Relaxed point defects in Ta4AlC3 (P63/mmc)

Each is one defect in a periodic cell, named by the atoms that it adds and removes. Nearby atoms may have rearranged, and its site needn't be the most stable one. Unless it was free, the lattice is the bulk crystal's, which may come from another functional.

Yb in place of one Ta atom (Al14C42Ta55Yb), relaxed in r2SCAN:
112
Lattice="-7.813 -2.7065 0 6.2504 -5.413 0 0 0 24.1672" pbc="T T T"
Yb -1.563 -6.315 1.284
Ta 1.568 -6.317 1.339
Ta -6.254 -3.612 1.332
Ta -3.126 -3.603 1.339
Ta 0.004 -3.61 1.332
Ta 3.124 -3.604 1.332
Ta -1.567 -0.906 1.339
C 0.035 -7.24 2.643
C -4.687 -4.51 2.618
C -1.561 -4.469 2.643
C 1.563 -4.512 2.618
C 4.651 -4.53 2.643
C -3.125 -1.804 2.624
C -0.002 -1.804 2.618
Ta -1.559 -8.117 3.836
Ta -3.125 -5.417 3.836
Ta -0.004 -5.411 3.836
Ta 3.089 -5.425 3.849
Ta -4.659 -2.731 3.849
Ta -1.555 -2.669 3.849
Ta 1.563 -2.707 3.821
Al -1.563 -6.315 6.056
Al 1.55 -6.326 6.056
Al -6.254 -3.616 6.052
Al -3.11 -3.615 6.056
Al 0.008 -3.608 6.052
Al 3.121 -3.602 6.052
Al -1.565 -0.886 6.056
Ta -3.125 -5.414 8.285
Ta -0.001 -5.413 8.285
Ta 3.123 -5.412 8.284
Ta -4.687 -2.709 8.284
Ta -1.561 -2.705 8.284
Ta 1.563 -2.707 8.288
Ta 0 0 8.285
C 0.001 -7.217 9.48
C -4.687 -4.511 9.481
C -1.563 -4.51 9.48
C 1.562 -4.512 9.481
C 4.687 -4.512 9.48
C -3.125 -1.804 9.478
C 0 -1.804 9.481
Ta -1.563 -6.315 10.751
Ta 1.563 -6.315 10.751
Ta -6.25 -3.609 10.751
Ta -3.125 -3.609 10.751
Ta 0 -3.609 10.751
Ta 3.125 -3.609 10.751
Ta -1.563 -0.902 10.751
C -3.125 -5.413 12.085
C 0 -5.413 12.085
C 3.125 -5.413 12.085
C -4.688 -2.706 12.085
C -1.563 -2.706 12.085
C 1.563 -2.707 12.085
C 0 0 12.085
Ta 0 -7.217 13.419
Ta -4.688 -4.511 13.42
Ta -1.563 -4.511 13.419
Ta 1.562 -4.511 13.42
Ta 4.688 -4.511 13.419
Ta -3.125 -1.804 13.419
Ta 0 -1.804 13.42
C -1.563 -6.315 14.69
C 1.563 -6.315 14.69
C -6.25 -3.609 14.691
C -3.125 -3.609 14.69
C 0 -3.609 14.691
C 3.125 -3.609 14.691
C -1.563 -0.902 14.69
Ta -3.125 -5.413 15.885
Ta 0 -5.413 15.885
Ta 3.125 -5.413 15.885
Ta -4.687 -2.707 15.885
Ta -1.563 -2.706 15.885
Ta 1.563 -2.707 15.887
Ta 0 0 15.885
Al -0.001 -7.22 18.116
Al -4.685 -4.509 18.118
Al -1.56 -4.51 18.116
Al 1.563 -4.514 18.118
Al 4.686 -4.509 18.116
Al -3.125 -1.804 18.118
Al -0.003 -1.803 18.118
Ta -3.121 -5.408 20.343
Ta 0.003 -5.419 20.343
Ta 3.13 -5.413 20.343
Ta 6.244 -5.412 20.343
Ta -4.691 -2.703 20.343
Ta -1.564 -2.711 20.343
Ta 1.563 -2.707 20.335
C -1.563 -6.315 21.547
C 1.565 -6.315 21.549
C -6.26 -3.606 21.541
C -3.127 -3.607 21.549
C 0.002 -3.619 21.541
C 3.133 -3.602 21.541
C -1.563 -0.905 21.549
Ta -0.001 -7.216 22.832
Ta -4.696 -4.506 22.82
Ta -1.563 -4.512 22.832
Ta 1.571 -4.506 22.82
Ta 4.689 -4.511 22.832
Ta -3.125 -1.804 22.826
Ta 0 -1.814 22.82
C -3.181 -5.382 24.119
C 0.055 -5.38 24.119
C 0.001 -0.064 24.119
C 3.126 -5.414 24.162
C -4.688 -2.705 24.162
C -1.564 -2.707 24.162
C 1.563 -2.707 24.15

Yb in place of one Al atom (Al13C42Ta56Yb), relaxed in r2SCAN:
112
Lattice="-7.813 -2.7065 0 6.2504 -5.413 0 0 0 24.1672" pbc="T T T"
Ta -1.563 -6.315 1.297
Ta 1.569 -6.318 1.294
Ta -6.243 -3.611 1.29
Ta -3.126 -3.602 1.294
Ta -0.002 -3.601 1.29
Ta 3.12 -3.614 1.29
Ta -1.568 -0.906 1.294
C -0.002 -7.216 2.557
C -4.697 -4.496 2.563
C -1.563 -4.513 2.557
C 1.58 -4.511 2.563
C 4.69 -4.51 2.557
C -3.125 -1.804 2.59
C -0.008 -1.82 2.563
Ta -3.169 -5.388 3.723
Ta 0.043 -5.388 3.723
Ta 0 -0.05 3.723
Ta 3.156 -5.403 3.785
Ta -4.712 -2.685 3.785
Ta -1.569 -2.738 3.785
Ta 1.563 -2.707 3.764
Yb -1.563 -6.315 6.042
Al 1.569 -6.247 6.042
Al -6.299 -3.63 6.042
Al -3.187 -3.637 6.042
Al 0.043 -3.64 6.042
Al 3.131 -3.556 6.042
Al -1.507 -0.941 6.042
Ta 3.156 -5.403 8.298
Ta -4.712 -2.685 8.298
Ta -1.569 -2.738 8.298
Ta 1.563 -2.707 8.32
Ta -3.169 -5.388 8.36
Ta 0.043 -5.388 8.36
Ta 0 -0.05 8.36
C -0.002 -7.216 9.527
C -4.697 -4.496 9.521
C -1.563 -4.513 9.527
C 1.58 -4.511 9.521
C 4.69 -4.51 9.527
C -3.125 -1.804 9.494
C -0.008 -1.82 9.521
Ta -1.563 -6.315 10.787
Ta 1.569 -6.318 10.79
Ta -6.243 -3.611 10.794
Ta -3.126 -3.602 10.79
Ta -0.002 -3.601 10.794
Ta 3.12 -3.614 10.794
Ta -1.568 -0.906 10.79
C -3.125 -5.409 12.122
C 0.004 -5.415 12.122
C 3.127 -5.413 12.121
C -4.689 -2.705 12.121
C -1.563 -2.708 12.121
C 1.563 -2.707 12.125
C -0.004 -0.002 12.122
Ta 0 -7.218 13.449
Ta -4.689 -4.51 13.449
Ta -1.562 -4.511 13.449
Ta 1.564 -4.51 13.449
Ta 4.688 -4.51 13.449
Ta -3.125 -1.804 13.448
Ta 0 -1.805 13.449
C -1.563 -6.315 14.717
C 1.563 -6.315 14.717
C -6.251 -3.61 14.719
C -3.125 -3.608 14.717
C 0.001 -3.609 14.719
C 3.125 -3.608 14.719
C -1.563 -0.903 14.717
Ta -3.124 -5.413 15.911
Ta -0.001 -5.414 15.911
Ta 3.126 -5.413 15.913
Ta 6.25 -5.412 15.911
Ta -4.688 -2.706 15.913
Ta -1.563 -2.707 15.913
Ta 1.563 -2.707 15.912
Al -0.001 -7.218 18.125
Al -4.686 -4.51 18.125
Al -1.562 -4.512 18.125
Al 1.562 -4.513 18.125
Al 4.688 -4.51 18.125
Al -3.125 -1.804 18.125
Al -0.001 -1.803 18.125
Ta -3.124 -5.413 20.34
Ta -0.001 -5.414 20.34
Ta 3.126 -5.413 20.338
Ta 6.25 -5.412 20.34
Ta -4.688 -2.706 20.338
Ta -1.563 -2.707 20.338
Ta 1.563 -2.707 20.339
C -1.563 -6.315 21.534
C 1.563 -6.315 21.534
C -6.251 -3.61 21.532
C -3.125 -3.608 21.534
C 0.001 -3.609 21.532
C 3.125 -3.608 21.532
C -1.563 -0.903 21.534
Ta 0 -7.218 22.801
Ta -4.689 -4.51 22.802
Ta -1.562 -4.511 22.801
Ta 1.564 -4.51 22.802
Ta 4.688 -4.51 22.801
Ta -3.125 -1.804 22.802
Ta 0 -1.805 22.802
C -3.125 -5.409 24.128
C 0.004 -5.415 24.128
C 3.127 -5.413 24.13
C -4.689 -2.705 24.13
C -1.563 -2.708 24.13
C 1.563 -2.707 24.126
C -0.004 -0.002 24.128

Yb in place of one C atom (Al14C41Ta56Yb), relaxed in r2SCAN:
112
Lattice="-7.813 -2.7065 0 6.2504 -5.413 0 0 0 24.1672" pbc="T T T"
C -1.563 -8.113 0.003
C -3.124 -5.411 0
C 3.125 -5.406 0.001
C -4.694 -2.697 0.005
C -1.568 -2.707 0.001
C 1.559 -2.702 0.007
Ta -1.568 -6.313 1.327
Ta 1.557 -6.311 1.327
Ta -6.258 -3.602 1.332
Ta -3.131 -3.606 1.329
Ta -0.006 -3.607 1.327
Ta 3.12 -3.608 1.33
Ta -1.569 -0.902 1.334
C -0.008 -7.215 2.601
C -4.696 -4.51 2.6
C -1.573 -4.511 2.599
C 1.555 -4.51 2.6
C 4.682 -4.509 2.6
C -3.134 -1.803 2.601
C -0.008 -1.805 2.601
Ta -3.136 -5.414 3.798
Ta -0.009 -5.414 3.795
Ta 3.116 -5.414 3.798
Ta 6.241 -5.415 3.797
Ta -4.697 -2.707 3.797
Ta -1.573 -2.708 3.798
Ta 1.553 -2.707 3.796
Al -1.581 -6.327 6.017
Al 1.548 -6.321 6.019
Al -6.27 -3.622 6.019
Al -3.15 -3.617 6.02
Al -0.019 -3.62 6.019
Al 3.108 -3.617 6.019
Al -1.581 -0.916 6.022
Ta -3.151 -5.431 8.23
Ta -0.026 -5.436 8.227
Ta 3.099 -5.428 8.231
Ta -4.718 -2.725 8.23
Ta -1.59 -2.727 8.231
Ta 1.537 -2.729 8.231
Ta -0.029 -0.015 8.229
C -0.023 -7.236 9.439
C -4.72 -4.536 9.436
C -1.599 -4.529 9.442
C 1.541 -4.528 9.443
C 4.656 -4.541 9.449
C -3.153 -1.822 9.447
C -0.033 -1.832 9.439
Ta -1.591 -6.337 10.714
Ta 1.531 -6.326 10.726
Ta -0.022 -3.654 10.72
Ta -6.298 -3.629 10.713
Ta -3.173 -3.633 10.736
Ta -1.578 -0.934 10.749
Ta 3.105 -3.629 10.751
C -3.165 -5.451 12.042
C -0.031 -5.431 12.014
C -4.709 -2.732 12.026
C -1.605 -2.717 12.037
C 1.532 -2.744 12.039
C -0.04 -0.04 12.038
C 3.1 -5.43 12.073
Ta -0.005 -7.293 13.239
Ta -1.635 -4.473 13.257
Ta 1.477 -4.571 13.446
Ta -4.72 -4.53 13.385
Ta 4.69 -4.526 13.384
Ta -0.028 -1.852 13.368
Ta -3.161 -1.817 13.403
C -6.298 -3.62 14.62
C 3.098 -3.643 14.605
C -1.591 -0.988 14.624
C -3.195 -3.63 14.677
C 1.44 -6.269 14.783
C -0.055 -3.784 14.784
Yb -0.926 -5.948 15.527
Ta -4.759 -2.643 15.841
Ta 3.233 -5.398 15.872
Ta -1.594 -2.811 15.883
Ta 1.591 -2.682 15.85
Ta -0.057 -0.348 15.939
Ta -3.451 -5.328 16.019
Ta 0.736 -5.014 16.761
Al -0.048 -7.27 18.127
Al 5.007 -4.559 18.079
Al -1.665 -4.517 18.124
Al 0.023 -2.146 18.128
Al -3.194 -1.707 18.106
Al -4.802 -4.156 18.152
Al 2.511 -3.945 18.216
Ta -3.175 -5.419 20.311
Ta 0.008 -5.393 20.288
Ta 3.165 -5.416 20.402
Ta -4.682 -2.674 20.411
Ta -1.584 -2.703 20.375
Ta 1.574 -2.66 20.424
Ta 0.02 -0.017 20.375
C -1.556 -6.296 21.513
C -0.007 -3.608 21.547
C 1.556 -6.28 21.553
C -6.241 -3.588 21.594
C -3.129 -3.621 21.563
C 3.134 -3.599 21.591
C -1.549 -0.899 21.574
Ta 0.006 -7.201 22.828
Ta -4.684 -4.501 22.849
Ta -1.563 -4.508 22.812
Ta 1.552 -4.509 22.822
Ta 4.693 -4.505 22.831
Ta -3.123 -1.794 22.841
Ta -0.007 -1.795 22.843
C -0.008 -5.404 24.164
